Relaxed structures: amorphous SiO2/HfO2 with an oxide layer of 50% B and 50% Ho

Each slab has the added oxide between SiO2 below and HfO2 above. Learned potentials melted, quenched and relaxed it. DFT then relaxed only its middle, for up to 12 steps.

A slab (B4Hf24Ho4O108Si24), relaxed in r2SCAN:
164
Lattice="10.5 0 0 0 10.5 0 0 0 29" pbc="T T F"
O 8.869 8.301 5.316
O 10.175 5.834 5.438
O 0.759 0.532 5.574
O 0.396 3.266 5.62
O 6.502 7.397 5.564
O 6.655 10.052 5.567
O 6.299 2.237 5.703
O 8.28 4 5.718
O 0.887 8.255 5.878
Si 10.03 7.358 6.004
Si 7.415 8.677 5.961
Si 9.808 4.388 6.112
O 5.803 4.938 6.116
Si 6.811 3.659 6.31
Si 0.844 1.93 6.425
Si 6.358 0.833 6.548
Si 0.954 9.727 6.56
Si 6.037 6.415 6.759
O 2.39 1.992 6.987
O 2.43 9.941 7.228
O 4.859 0.7 7.264
O 7.738 0.859 7.446
O 4.779 7.23 7.401
O 10.222 1.77 7.624
O 9.678 7.114 7.568
O 7.6 8.695 7.603
O 10.159 9.803 7.582
Si 3.263 0.778 7.698
O 9.866 4.404 7.727
O 6.827 3.411 7.906
O 7.197 6.24 7.918
Si 9.21 0.554 8.093
Si 8.287 7.394 8.336
O 2.878 5.903 8.468
O 4.265 3.652 8.725
Si 3.914 7.117 8.744
O 1.534 3.604 8.758
Si 10.422 3.437 8.88
Si 5.848 3.478 9.208
Si 2.869 4.431 9.172
O 3.337 1.025 9.28
O 3.195 8.402 9.406
O 8.942 0.278 9.621
O 4.931 6.677 9.946
O 8.634 7.338 9.859
O 6.004 2.09 10.014
O 9.656 2.946 10.091
O 6.266 4.583 10.299
O 2.66 4.622 10.781
Si 3.444 0.892 10.884
Si 2.744 8.62 10.983
Si 5.691 5.859 11.106
O 1.239 7.979 11.081
Si 8.552 10.446 11.137
O 2.433 10.209 11.241
O 7.561 9.153 11.266
Si 8.113 7.632 11.351
O 4.923 0.442 11.547
Si 6.14 1.649 11.574
O 3.021 2.243 11.621
O 7.657 1.095 11.814
O 6.926 6.672 11.767
O 9.972 10.033 11.826
Si 2.275 3.634 12.018
O 3.812 8.236 12.105
Si 0.163 8.547 12.143
O 9.43 7.491 12.264
O 4.823 5.502 12.39
O 0.797 3.366 12.563
O 5.729 2.593 12.758
O 2.893 4.248 13.431
O 0.87 8.824 13.548
Ho 4.743 9.49 13.565
Si 4.223 5.168 13.84
O 8.413 9.511 14.069
B 7.735 0.104 14.493
O 6.394 0.258 14.454
O 3.571 0.576 14.528
Ho 0.872 3.352 14.648
O 3.594 6.463 14.581
Hf 10.292 9.962 14.704
O 1.187 1.097 14.782
Ho 5.231 2.272 14.802
O 5.119 4.383 14.87
O 8.656 1.036 15.043
B 2.539 1.316 15.009
B 3.918 7.544 15.319
O 5.196 8.106 15.33
O 2.829 2.565 15.606
O 9.57 3.102 15.828
O 2.913 8.244 15.908
B 8.449 2.141 15.989
O 7.093 2.664 15.96
O 10.229 8.622 16.041
O 8.655 1.663 17.398
O 4.705 2.17 17.422
Ho 6.197 8.625 17.449
O 1.205 4.67 17.466
O 4.61 10.087 17.549
O 1.249 2.214 17.688
O 4.766 4.644 17.668
O 1.211 10.103 17.667
Hf 3.002 3.303 17.784
Hf 6.393 3.342 17.753
O 8.205 4.373 17.791
Hf 2.914 8.919 17.765
O 8.24 9.476 17.79
Hf 9.988 3.208 17.92
Hf 10.158 8.684 17.964
O 4.293 7.565 18.35
O 1.523 7.644 18.546
O 6.695 6.875 18.636
O 9.698 6.855 18.639
Hf 8.229 0.545 19.118
Hf 4.779 0.785 19.134
O 6.592 1.887 19.131
Hf 1.101 5.817 19.098
Hf 1.255 0.873 19.235
Hf 8.182 5.724 19.219
Hf 4.863 5.904 19.178
O 3.067 2.053 19.372
O 9.933 1.871 19.475
O 2.944 4.851 19.51
O 6.401 9.906 19.618
O 6.432 4.558 19.701
O 10.033 4.553 19.661
O 10.018 9.86 19.676
O 2.992 9.985 19.651
O 1.219 0.555 21.302
O 4.722 0.55 21.301
O 8.227 0.554 21.305
O 1.222 5.806 21.314
O 4.724 5.801 21.311
O 8.23 5.803 21.309
O 1.226 3.279 21.51
O 4.722 3.274 21.499
O 8.227 3.277 21.505
O 1.226 8.525 21.502
O 4.727 8.524 21.496
O 8.231 8.526 21.499
Hf 2.975 4.392 21.797
Hf 6.475 4.392 21.791
Hf 9.976 4.395 21.798
Hf 2.977 9.641 21.781
Hf 6.478 9.641 21.785
Hf 9.978 9.645 21.788
Hf 1.224 1.803 22.892
Hf 4.723 1.803 22.887
Hf 8.225 1.806 22.892
Hf 1.227 7.059 22.897
Hf 4.728 7.057 22.891
Hf 8.229 7.057 22.892
O 2.972 0.51 23.253
O 6.474 0.51 23.258
O 9.975 0.512 23.262
O 2.976 2.952 23.324
O 6.471 2.952 23.314
O 9.974 2.954 23.324
O 2.977 5.764 23.268
O 6.48 5.761 23.262
O 9.976 5.765 23.272
O 2.98 8.206 23.315
O 6.478 8.204 23.313
O 9.978 8.208 23.319

A slab (B4Hf24Ho4O108Si24), relaxed in r2SCAN:
164
Lattice="10.5 0 0 0 10.5 0 0 0 29" pbc="T T F"
O 4.819 0.511 5.399
O 2.461 5.691 5.563
O 5.513 8.206 5.551
O 10.147 10.12 5.639
O 2.208 0.648 5.727
O 5.112 5.533 5.74
O 7.657 6.452 5.704
O 1.726 8.403 5.666
O 7.354 10.024 5.667
O 3.628 3.132 5.753
O 10.402 6.494 5.933
Si 5.764 9.775 5.994
Si 3.611 1.467 6.076
Si 6.106 6.777 6.143
Si 1.202 9.896 6.146
Si 3.704 4.766 6.166
Si 1.471 6.856 6.201
Si 8.765 9.824 6.484
Si 8.962 6.721 6.675
O 8.879 8.307 7.08
O 5.441 9.821 7.601
O 8.666 0.412 7.673
O 3.866 1.414 7.676
O 6.324 6.992 7.748
O 1.096 9.805 7.75
O 8.414 3.063 7.821
O 3.632 4.993 7.786
O 1.766 6.825 7.81
O 8.94 5.704 7.955
Si 5.03 0.634 8.493
O 6.371 1.542 8.543
Si 7.987 1.631 8.47
Si 3.048 6.274 8.631
Si 8.961 4.293 8.751
O 4.09 7.516 8.829
O 0.674 1.445 9.03
O 0.04 3.918 9.112
Si 5.613 7.121 9.191
Si 0.898 10.365 9.239
O 5.681 5.637 9.772
Si 0.796 2.764 9.949
O 4.7 0.17 9.957
O 8.445 1.545 10.015
O 7.881 4.278 9.968
O 10.204 9.62 9.999
O 2.389 3.059 10.098
O 2.718 5.831 10.16
O 2.166 10.218 10.271
O 5.206 3.249 10.466
O 5.951 8.118 10.474
Si 6.379 4.442 10.606
Si 3.522 0.093 11.027
Si 3.706 3.013 11.069
O 10.475 2.494 11.35
B 10.047 9.559 11.387
Si 9.082 1.618 11.488
O 3.549 1.532 11.777
Si 3.03 5.76 11.757
Si 5.079 8.167 11.857
O 9.44 0.135 12.02
O 3.955 9.346 11.993
O 3.444 4.203 12.147
O 6.623 4.843 12.114
O 4.388 6.708 12.115
O 10.485 8.538 12.108
O 7.991 2.199 12.54
O 1.836 6.208 12.656
O 6.062 8.321 13.176
O 5.51 2.718 13.615
Si 6.916 1.97 13.728
Ho 1.086 7.846 13.714
Ho 6.139 5.832 13.812
O 6.582 0.366 13.883
O 8.058 6.633 14.35
Si 6.592 9.347 14.39
O 2.655 1.036 14.476
O 4.106 5.17 14.657
Ho 3.793 2.892 14.772
B 8.68 7.709 14.787
O 8.073 8.966 14.848
B 1.37 0.648 14.877
O 3.094 7.694 14.963
O 1.257 9.742 15.004
O 7.627 2.587 15.099
O 10.007 7.794 15.203
O 0.496 1.56 15.384
Si 3.187 6.169 15.544
O 5.623 9.039 15.669
Ho 3.471 9.841 15.748
O 6.545 4.686 15.766
O 1.732 5.458 15.777
B 7.254 3.54 15.974
O 4.737 1.5 16.239
O 4.037 6.197 16.982
Hf 0.17 8.652 16.993
O 9.757 0.002 17.241
O 1.907 0.032 17.346
O 2.15 3.163 17.306
O 7.407 3.249 17.344
Hf 0.521 1.725 17.369
O 10.071 3.605 17.357
O 9.874 6.672 17.361
O 7.262 7.037 17.358
Hf 0.762 5.242 17.52
O 1.742 7.478 17.459
O 6.935 0.018 17.66
Hf 5.936 5.46 17.724
Hf 5.889 1.795 17.831
Hf 6.093 8.639 17.755
O 4.144 9.193 17.941
O 4.95 3.763 18.19
Hf 3.178 7.159 18.832
O 5.19 7.022 18.871
O 9.706 8.669 18.87
Hf 8.584 10.493 18.938
Hf 3.174 3.265 18.967
Hf 8.735 3.487 19.013
Hf 8.685 6.875 18.98
Hf 2.96 10.486 19.037
O 4.372 1.461 19.07
O 9.727 1.721 19.067
O 2.248 5.241 19.163
O 7.233 5.186 19.346
O 9.844 5.185 19.356
O 1.85 1.707 19.465
O 7.233 1.804 19.508
O 7.238 8.735 19.472
O 2.135 8.737 19.602
O 3.177 3.466 21.124
O 8.429 3.467 21.142
O 3.172 6.965 21.123
O 8.425 6.97 21.141
O 3.178 10.479 21.125
O 8.433 10.476 21.142
O 0.647 3.467 21.328
O 5.903 3.469 21.334
O 0.644 6.966 21.324
O 5.899 6.971 21.327
O 0.65 10.468 21.329
O 5.904 10.472 21.333
Hf 1.764 1.719 21.61
Hf 7.019 1.72 21.627
Hf 1.76 5.217 21.607
Hf 7.015 5.219 21.623
Hf 1.759 8.717 21.606
Hf 7.014 8.72 21.624
Hf 4.424 3.468 22.714
Hf 9.681 3.464 22.724
Hf 4.423 6.968 22.712
Hf 9.678 6.965 22.723
Hf 4.427 10.472 22.712
Hf 9.683 10.467 22.724
O 0.331 1.716 23.145
O 3.133 1.723 23.085
O 5.573 1.719 23.146
O 8.387 1.719 23.103
O 0.326 5.216 23.142
O 3.13 5.22 23.081
O 5.569 5.221 23.142
O 8.383 5.218 23.098
O 0.326 8.713 23.14
O 3.13 8.721 23.075
O 5.569 8.719 23.143
O 8.384 8.719 23.098

A slab (B4Hf24Ho4O108Si24), relaxed in r2SCAN:
164
Lattice="10.5 0 0 0 10.5 0 0 0 29" pbc="T T F"
O 3.032 5.545 5.348
O 3.666 2.724 5.425
O 1.016 7.548 5.383
O 8.821 7.913 5.649
O 10.329 9.98 5.574
O 4.324 0.111 5.81
O 6.169 8.656 5.773
O 1.853 0.997 5.956
O 6.963 6.157 6.013
Si 2.386 6.914 6.03
O 3.54 8.05 6.011
O 9.912 2.078 6.07
Si 3.625 4.202 6.115
Si 10.304 8.427 6.052
Si 3.38 1.358 6.277
Si 7.364 7.682 6.317
Si 0.332 0.782 6.392
Si 4.714 9.126 6.354
O 7.902 3.769 6.502
O 5.187 4.408 6.482
O 10.488 4.592 6.793
Si 9.413 3.357 6.937
Si 6.7 4.818 6.859
O 2.556 3.998 7.338
O 1.871 6.428 7.514
Si 1.29 4.928 7.75
O 10.494 8.426 7.682
O 3.558 1.579 7.884
O 7.48 7.823 7.916
O 0.295 0.471 7.995
O 4.841 9.188 7.956
O 9.469 2.91 8.498
O 6.757 5.049 8.47
Si 10.331 9.633 8.771
O 4.723 3.605 9.098
Si 4.143 2.056 9.285
O 0.855 4.727 9.253
O 8.805 9.635 9.285
Si 7.74 8.416 9.385
Si 5.086 9.78 9.434
O 5.28 0.905 9.574
Si 10.165 3.75 9.75
Si 5.993 4.373 9.766
O 6.403 9.049 10.01
O 0.852 9.412 9.981
O 8.253 7.187 10.296
O 3.812 9.342 10.311
O 2.982 1.893 10.409
O 0.427 2.645 10.585
O 6.81 3.283 10.733
O 9.32 4.768 10.738
O 5.372 5.57 10.66
O 0.346 7.009 10.919
Si 9.363 6.393 11.158
Si 1.732 2.172 11.401
Si 0.687 8.57 11.356
O 8.658 1.467 11.844
Si 3.638 8.946 11.862
Si 7.353 2.413 12.046
Si 4.971 6.089 12.149
O 4.423 7.569 12.148
O 1.026 0.905 12.174
O 2.092 8.636 12.162
O 9.969 9.094 12.22
O 2.311 3.314 12.389
O 6.041 1.613 12.716
O 9.018 6.473 12.736
Si 10.039 1.308 12.805
O 3.796 5.036 12.798
O 4.252 10.13 12.779
B 2.455 4.551 12.946
O 6.86 9.529 13.056
O 6.155 5.8 13.16
O 7.608 3.492 13.253
Si 5.711 0.068 13.379
O 10.317 2.751 13.382
O 1.516 5.182 13.688
Ho 8.649 8.579 13.749
Ho 9.525 4.572 13.75
Ho 5.582 3.943 13.93
O 9.608 0.333 14.073
O 5.495 0.261 14.993
B 8.867 0.622 15.226
O 8.024 10.107 15.539
O 4.88 5.571 15.588
O 9.579 7.664 15.638
O 10.072 4.44 15.807
Ho 1.514 5.523 15.89
B 4.658 6.927 15.902
O 5.647 7.856 15.905
O 9.022 1.757 15.952
O 5.469 3.354 16.012
O 3.073 3.958 16.165
O 3.351 7.205 16.298
B 4.419 4.405 16.361
Hf 6.201 9.71 16.503
Hf 9.824 3.009 17.236
Hf 9.748 8.19 17.45
O 1.035 1.875 17.553
O 1.036 6.981 17.601
O 0.891 9.531 17.64
O 4.303 9.617 17.62
O 6.749 0.996 17.822
Hf 6.176 2.937 17.842
O 7.978 3.947 17.783
O 1.027 4.372 17.819
O 4.587 4.548 17.802
O 7.889 9.047 17.816
Hf 2.615 8.356 17.886
Hf 2.624 2.995 18.191
O 4.436 2.003 18.309
O 9.403 6.65 18.801
O 9.399 1.434 18.872
Hf 0.713 0.452 19.14
O 6.314 6.579 19.127
O 2.978 6.851 19.187
Hf 7.951 10.472 19.226
Hf 4.251 0.253 19.309
Hf 7.927 5.361 19.291
Hf 0.817 5.662 19.273
Hf 4.599 5.717 19.405
O 2.449 1.463 19.565
O 6.183 4.015 19.741
O 2.651 9.459 19.684
O 9.719 9.492 19.747
O 2.652 4.301 19.769
O 9.749 4.347 19.8
O 6.07 9.845 19.826
O 0.902 0.175 21.408
O 4.409 0.177 21.403
O 7.912 0.172 21.412
O 0.898 5.423 21.409
O 4.408 5.422 21.405
O 7.904 5.422 21.408
O 0.903 2.898 21.597
O 4.405 2.901 21.598
O 7.903 2.894 21.598
O 7.913 8.147 21.6
O 0.907 8.15 21.6
O 4.411 8.152 21.588
Hf 2.653 4.019 21.89
Hf 6.157 4.019 21.892
Hf 9.652 4.017 21.89
Hf 2.66 9.27 21.886
Hf 6.163 9.27 21.887
Hf 9.659 9.27 21.898
Hf 0.905 1.434 22.989
Hf 4.407 1.435 22.987
Hf 7.905 1.433 22.993
Hf 0.904 6.684 22.989
Hf 4.407 6.687 22.982
Hf 7.906 6.682 22.99
O 2.661 0.146 23.354
O 6.157 0.146 23.356
O 9.66 0.145 23.369
O 2.654 2.587 23.417
O 6.154 2.587 23.422
O 9.653 2.585 23.418
O 2.654 5.398 23.354
O 6.157 5.396 23.36
O 9.654 5.393 23.36
O 2.66 7.837 23.411
O 6.155 7.838 23.412
O 9.657 7.835 23.425

A slab (B4Hf24Ho4O108Si24), relaxed in r2SCAN:
164
Lattice="10.5 0 0 0 10.5 0 0 0 29" pbc="T T F"
O 9.397 2.346 5.262
O 0.727 4.237 5.296
O 8.346 4.826 5.269
O 1.41 1.772 5.732
Si 9.644 3.925 5.664
O 10.32 10.194 5.753
O 3.377 3.662 5.939
O 6.551 6.678 5.876
Si 10.37 1.303 6.048
Si 1.814 3.294 6.142
O 2.364 9.515 6.257
Si 7.235 5.285 6.386
O 6.019 4.172 6.531
O 4.699 8.564 6.481
Si 0.819 9.331 6.708
O 4.219 6.012 6.801
Si 4.443 4.417 6.923
Si 5.361 7.169 6.868
O 0.429 7.787 7.036
O 9.6 4.135 7.251
Si 3.451 9.07 7.385
O 9.992 1.498 7.63
O 1.483 3.366 7.74
O 7.773 5.666 7.895
O 2.749 7.837 8.223
O 0.869 9.965 8.208
O 4.112 3.984 8.448
Si 0.24 4.218 8.369
Si 1.226 7.245 8.385
O 5.928 7.349 8.395
O 4.053 10.207 8.388
O 0.948 5.666 8.481
Si 10.428 0.563 8.883
Si 7.188 6.593 9.088
O 9.008 10.434 9.357
Si 4.764 0.334 9.735
O 6.389 0.366 9.687
O 9.887 3.801 9.673
O 8.284 7.624 9.746
O 0.741 7.829 9.783
Si 3.647 3.371 9.875
O 4.311 1.881 9.991
O 0.698 1.091 10.15
O 2.087 3.197 10.272
O 6.682 5.636 10.294
Si 7.856 0.414 10.387
O 8.239 1.944 10.822
O 3.992 4.576 10.942
O 4.392 9.86 11.007
Si 9.211 3.247 11.055
Si 1.292 2.139 11.236
O 4.106 7.189 11.202
Si 8.541 8.16 11.291
Si 1.021 7.694 11.351
O 7.905 9.665 11.493
O 1.752 6.234 11.642
Si 3.349 5.833 11.708
O 8.431 4.453 11.801
Si 7.276 5.588 11.807
Si 3.739 8.637 11.836
O 0.004 2.848 11.925
O 10.051 8.056 11.9
O 2.096 8.83 11.853
O 7.716 7.104 12.19
O 2.162 1.437 12.333
O 6.209 5.317 12.94
O 3.679 5.59 13.318
O 4.135 8.646 13.408
O 6.803 1.099 13.453
O 4.899 3.249 13.609
Ho 2.545 0.163 13.937
Si 5.061 4.81 13.919
Ho 6.216 9.581 14.019
Si 5.59 1.869 14.146
O 4.477 0.721 14.152
O 10.104 3.279 14.623
O 1.198 7.664 14.67
O 8.009 8.621 14.663
O 7.773 3.446 14.853
B 9.025 4.026 15.021
Ho 3.144 6.882 15.18
O 5.148 5.386 15.42
B 0.845 8.712 15.422
O 2.151 1.631 15.496
O 5.944 2.28 15.72
O 9.178 5.173 15.704
Hf 1.134 3.274 15.794
O 2.138 5.058 15.815
B 8.701 8.709 15.77
O 10.079 9.157 15.79
O 1.915 9.539 15.828
B 6.968 3.155 15.912
O 5.585 9.656 16.026
O 7.125 3.768 17.134
O 8.227 8.699 17.081
O 0.405 1.686 17.346
Hf 2.164 0.447 17.406
O 3.804 6.816 17.384
O 3.925 1.549 17.528
O 0.505 4.149 17.534
Hf 5.475 0.165 17.642
O 7.352 6.325 17.636
O 0.365 6.678 17.645
O 7.354 1.073 17.712
O 3.795 4.256 17.692
Hf 5.566 5.28 17.674
Hf 9.187 5.416 17.682
Ho 9.32 0.051 17.814
Hf 2.124 5.432 17.964
O 3.558 9.637 18.157
O 0.847 9.652 18.328
O 5.874 9.099 18.935
Hf 7.346 2.597 19.048
O 9.012 3.889 18.999
Hf 7.483 7.898 18.965
Hf 0.366 2.783 19.128
Hf 3.893 2.806 19.116
Hf 4.059 7.988 19.075
O 5.738 3.928 19.201
Hf 0.244 8.001 19.172
O 2.097 1.461 19.433
O 5.569 6.598 19.442
O 9.037 9.124 19.43
O 2.065 4.049 19.465
O 9.133 6.589 19.532
O 2.191 6.948 19.505
O 5.569 1.424 19.573
O 9.222 1.454 19.567
O 0.379 2.568 21.198
O 3.885 2.564 21.196
O 7.385 2.566 21.197
O 0.377 7.819 21.211
O 3.884 7.816 21.208
O 7.385 7.818 21.21
O 0.386 0.04 21.397
O 3.886 0.037 21.394
O 7.387 0.038 21.397
O 0.387 5.293 21.404
O 3.887 5.291 21.4
O 7.388 5.291 21.402
Hf 2.136 1.153 21.679
Hf 5.638 1.152 21.68
Hf 9.136 1.156 21.682
Hf 2.136 6.405 21.694
Hf 5.638 6.404 21.693
Hf 9.136 6.409 21.697
Hf 0.387 3.817 22.785
Hf 3.887 3.815 22.782
Hf 7.388 3.815 22.785
Hf 0.385 9.072 22.792
Hf 3.886 9.071 22.789
Hf 7.386 9.07 22.791
O 2.135 2.523 23.15
O 5.636 2.522 23.151
O 9.135 2.523 23.157
O 2.14 4.963 23.216
O 5.637 4.962 23.215
O 9.138 4.964 23.217
O 2.134 7.776 23.164
O 5.635 7.775 23.165
O 9.134 7.776 23.172
O 2.138 10.218 23.21
O 5.635 10.218 23.211
O 9.137 10.219 23.213

A slab (B4Hf24Ho4O108Si24), relaxed in r2SCAN:
164
Lattice="10.5 0 0 0 10.5 0 0 0 29" pbc="T T F"
O 9.19 0.723 5.287
O 6.332 1.3 5.267
O 3.861 0.31 5.43
O 1.359 10.039 5.513
O 3.289 8.157 5.694
O 3.444 5.372 5.846
Si 7.74 1.018 6.041
Si 4.929 1.329 6.12
Si 2.856 9.693 6.076
Si 10.483 0.13 6.159
O 4.402 2.863 6.201
Si 3.821 6.833 6.473
O 5.456 6.79 6.49
O 1.947 3.514 6.846
Si 3.469 4.04 6.796
O 7.414 4.981 6.76
O 7.447 10.14 6.823
O 8.003 7.577 6.856
O 0.426 1.409 7.029
O 7.867 2.301 7.028
O 9.841 3.925 6.994
O 9.927 9.384 7.032
Si 6.879 6.454 7.185
Si 0.567 2.962 7.42
Si 8.284 3.799 7.455
Si 8.409 9.022 7.461
O 5.157 0.792 7.654
O 3.045 9.826 7.706
O 3.082 6.84 7.951
O 3.98 4.497 8.301
O 5.314 8.679 8.474
Si 4.472 10.071 8.48
O 6.716 6.516 8.804
O 0.556 2.949 9.038
O 8.104 3.951 9.047
Si 3.436 5.776 9.147
O 8.279 9.181 9.053
Si 5.72 7.507 9.576
O 4.275 0.153 9.986
O 2.365 5.095 10.141
O 4.461 6.634 10.086
O 1.818 0.895 10.237
Si 0.65 2.024 10.332
O 9.765 1.266 10.587
Si 7.97 8.944 10.614
Si 7.827 3.942 10.65
O 3.619 2.752 10.844
O 6.559 8.115 10.829
Si 3.302 1.125 10.853
O 7.358 2.409 11.021
Si 2.537 3.928 11.286
O 6.903 5.074 11.309
O 9.192 8.089 11.272
O 9.312 4.035 11.374
O 7.741 10.334 11.365
Si 8.428 1.293 11.514
O 1.187 3.045 11.486
O 3.34 0.619 12.406
O 2.711 4.768 12.634
Si 9.462 7.567 12.773
Si 9.638 4.421 12.907
O 9.882 6.027 12.879
O 8.884 1.507 13.028
Ho 6.562 6.037 13.174
O 4.525 6.077 13.44
O 0.167 8.38 13.494
B 3.401 5.394 13.622
O 8.063 7.79 13.604
Si 4.082 1.182 13.729
O 8.137 4.286 13.67
O 5.569 0.469 13.752
O 4.086 2.785 13.802
O 0.132 3.642 13.868
B 6.599 1.006 14.453
Ho 10.071 1.776 14.685
O 6.525 2.348 14.762
O 2.858 5.275 14.942
O 7.586 0.209 14.953
Si 7.484 3.612 15.003
Si 0.396 8.701 15.052
O 3.407 0.823 15.19
O 0.474 10.304 15.217
O 6.555 4.881 15.361
O 6.259 7.515 15.537
Hf 7.662 8.804 15.452
O 1.766 8.122 15.731
Ho 3.503 3.139 15.769
O 9.569 8.123 15.881
O 8.648 3.015 16.002
O 1.346 2.23 16.313
Hf 2.422 6.354 16.607
Ho 2.158 10.429 16.706
Hf 5.988 6.07 16.93
B 1.087 3.284 17.12
O 4.507 4.61 17.116
O 4.155 7.235 17.126
O 2.015 4.295 17.232
O 0.519 6.474 17.535
O 7.804 9.447 17.454
O 0.003 3.508 17.908
O 7.305 4.532 17.903
O 0.365 9.437 17.921
O 7.595 6.976 17.952
Hf 9.477 7.878 18.045
O 3.885 9.736 17.981
O 6.773 1.772 18.138
Hf 8.463 2.917 18.095
O 4.26 2.199 18.376
O 1.856 0.983 18.834
O 2.653 6.148 18.909
O 9.1 1.101 19.009
B 5.62 2.1 18.989
Hf 3.984 4.353 19.021
Hf 0.69 5.157 19.123
Hf 4.046 7.814 19.085
Hf 7.325 10.339 19.145
O 5.4 6.024 19.197
Hf 0.233 0.071 19.497
Hf 3.659 0.388 19.54
O 9.505 6.364 19.496
Hf 7.606 5.632 19.56
O 5.619 0.885 19.826
O 5.707 3.39 19.759
O 2.145 3.822 19.822
O 8.953 3.935 19.793
O 5.707 8.831 19.76
O 9.077 9.1 19.772
O 2.426 9.01 19.861
O 0.424 2.087 21.39
O 3.92 2.087 21.392
O 7.423 2.087 21.391
O 0.424 7.337 21.394
O 3.921 7.337 21.395
O 7.42 7.338 21.395
O 0.421 4.608 21.583
O 3.922 4.609 21.587
O 7.422 4.609 21.585
O 0.421 9.858 21.585
O 3.925 9.861 21.584
O 7.421 9.858 21.588
Hf 2.171 3.491 21.875
Hf 5.671 3.492 21.876
Hf 9.172 3.491 21.875
Hf 2.173 8.741 21.878
Hf 5.67 8.74 21.881
Hf 9.172 8.741 21.88
Hf 0.422 0.826 22.971
Hf 3.923 0.826 22.973
Hf 7.423 0.824 22.974
Hf 0.422 6.074 22.973
Hf 3.921 6.075 22.976
Hf 7.422 6.075 22.974
O 2.171 2.115 23.348
O 5.673 2.109 23.343
O 9.172 2.111 23.344
O 9.172 7.362 23.348
O 2.169 4.923 23.402
O 5.673 4.92 23.405
O 9.172 4.921 23.403
O 2.172 7.365 23.351
O 5.669 7.36 23.351
O 2.173 10.175 23.401
O 5.671 10.169 23.41
O 9.173 10.171 23.406

A slab (B4Hf24Ho4O108Si24), relaxed in r2SCAN:
164
Lattice="10.5 0 0 0 10.5 0 0 0 29" pbc="T T F"
O 3.067 4.83 5.281
O 4.667 7.1 5.349
O 5.625 4.54 5.401
O 2.52 8.545 5.476
O 5.421 1.825 5.662
O 1.335 2.779 5.69
O 0.708 10.421 5.733
Si 4.436 5.567 5.795
O 0.04 7.7 5.811
O 4.965 9.688 5.793
O 9.241 5.176 5.921
Si 4.02 8.399 6.085
O 3.071 0.876 6.182
O 7.597 3.036 6.16
Si 1.106 8.886 6.193
Si 1.522 1.25 6.296
Si 5.995 3.208 6.266
Si 2.011 4.146 6.323
Si 4.64 0.647 6.427
Si 10.241 6.297 6.589
O 1.077 5.396 6.777
Si 8.636 4.002 6.891
O 4.352 5.691 7.416
O 9.753 3.099 7.632
O 2.792 3.655 7.676
O 3.855 8.33 7.715
O 1.115 1.322 7.841
O 5.402 3.393 7.79
O 1.316 8.785 7.82
O 5.012 0.699 8.011
O 7.817 4.798 8.047
O 9.558 6.74 8.008
Si 4.153 4.334 8.275
Si 10.461 2.067 8.649
Si 2.661 8.774 8.737
O 9.208 1.053 8.882
Si 8.626 5.834 8.976
O 3.207 10.1 9.448
Si 4.792 0.39 9.627
O 6.441 1.162 9.748
O 4.372 4.633 9.831
O 2.361 7.514 9.792
Si 7.995 0.923 9.914
O 7.609 6.73 9.89
O 0.514 2.571 10.05
O 9.584 5.134 10.091
O 1.806 4.802 10.38
O 5.38 9.57 10.521
O 8.117 9.86 10.459
O 4.17 1.492 10.758
Si 2.091 6.369 10.868
O 8.378 1.957 11.147
Si 1.175 3.514 11.127
Si 6.778 9.544 11.294
Si 4.586 5.034 11.383
Si 7.263 6.651 11.48
Si 9.951 5.581 11.613
O 6.037 5.645 11.703
O 0.681 6.648 11.676
O 3.435 6.139 11.777
Si 3.741 2.23 12.092
O 2.126 2.631 12.095
O 6.896 8.12 12.068
O 0.046 4.127 12.22
O 4.466 3.679 12.262
O 8.59 6.111 12.289
O 6.844 0.226 12.523
Si 7.92 1.538 12.614
O 9.324 1.171 13.371
O 7.084 2.626 13.44
O 3.925 1.32 13.484
Ho 0.073 3.3 14.487
B 7.375 3.535 14.466
Ho 5.96 10.112 14.528
O 2.395 7.191 14.576
B 3.84 7.368 14.61
O 0.249 9.736 14.621
Si 9.436 0.154 14.708
B 3.367 1.787 14.707
O 8.655 3.88 14.73
O 4.657 6.287 14.651
O 4.179 8.687 14.721
O 0.8 5.316 14.762
O 3.229 3.135 14.877
O 8.054 9.884 14.882
B 1.894 5.968 15.12
O 6.315 4.033 15.155
O 2.891 0.916 15.644
Ho 2 9.314 15.619
Hf 4.504 4.511 15.653
O 6.07 1.164 15.825
O 9.816 1.39 15.778
O 2.72 5.535 16.139
O 1.344 7.928 17.319
O 4.41 2.677 17.466
O 1.152 10.495 17.545
O 1.108 2.584 17.562
O 4.778 5.247 17.582
O 7.834 8.034 17.567
O 4.431 0.027 17.723
Hf 6.082 1.263 17.738
O 7.91 5.406 17.667
O 4.547 7.757 17.687
O 8.05 0.46 17.814
Hf 9.97 1.264 17.805
Ho 9.749 6.688 17.758
Hf 2.798 1.422 17.896
O 1.023 5.41 17.925
Hf 2.803 6.569 17.995
Hf 6.327 6.76 18.093
O 9.557 2.912 18.908
O 6.449 2.909 18.959
Hf 8.027 9.352 19.136
Hf 0.971 3.944 19.163
Hf 4.571 3.936 19.168
Hf 8.023 4.19 19.231
O 9.824 8.203 19.243
Hf 1.088 9.208 19.176
Hf 4.514 9.19 19.236
O 2.804 2.853 19.405
O 2.753 8.059 19.481
O 2.747 0.148 19.621
O 6.222 0.108 19.6
O 9.928 0.176 19.596
O 2.965 5.353 19.613
O 6.305 8.113 19.561
O 6.248 5.402 19.691
O 9.729 5.36 19.686
O 1.046 4.224 21.307
O 4.544 4.222 21.308
O 8.043 4.223 21.306
O 1.045 9.474 21.305
O 4.544 9.472 21.306
O 8.045 9.473 21.304
O 1.047 1.501 21.5
O 4.546 1.5 21.501
O 8.045 1.5 21.499
O 4.545 6.749 21.503
O 8.046 6.749 21.499
O 1.046 6.75 21.5
Hf 2.795 0.387 21.79
Hf 6.295 0.387 21.789
Hf 9.796 0.387 21.788
Hf 2.795 5.636 21.792
Hf 6.295 5.636 21.791
Hf 9.796 5.636 21.791
Hf 1.046 2.972 22.889
Hf 4.546 2.971 22.891
Hf 8.046 2.972 22.89
Hf 1.046 8.223 22.89
Hf 4.547 8.222 22.891
Hf 8.046 8.222 22.887
O 2.796 1.825 23.314
O 6.296 1.826 23.314
O 9.795 1.825 23.313
O 2.793 4.267 23.267
O 6.295 4.268 23.266
O 9.795 4.265 23.263
O 2.795 7.076 23.316
O 6.297 7.077 23.314
O 9.796 7.075 23.315
O 2.793 9.517 23.264
O 6.296 9.518 23.263
O 9.794 9.516 23.261
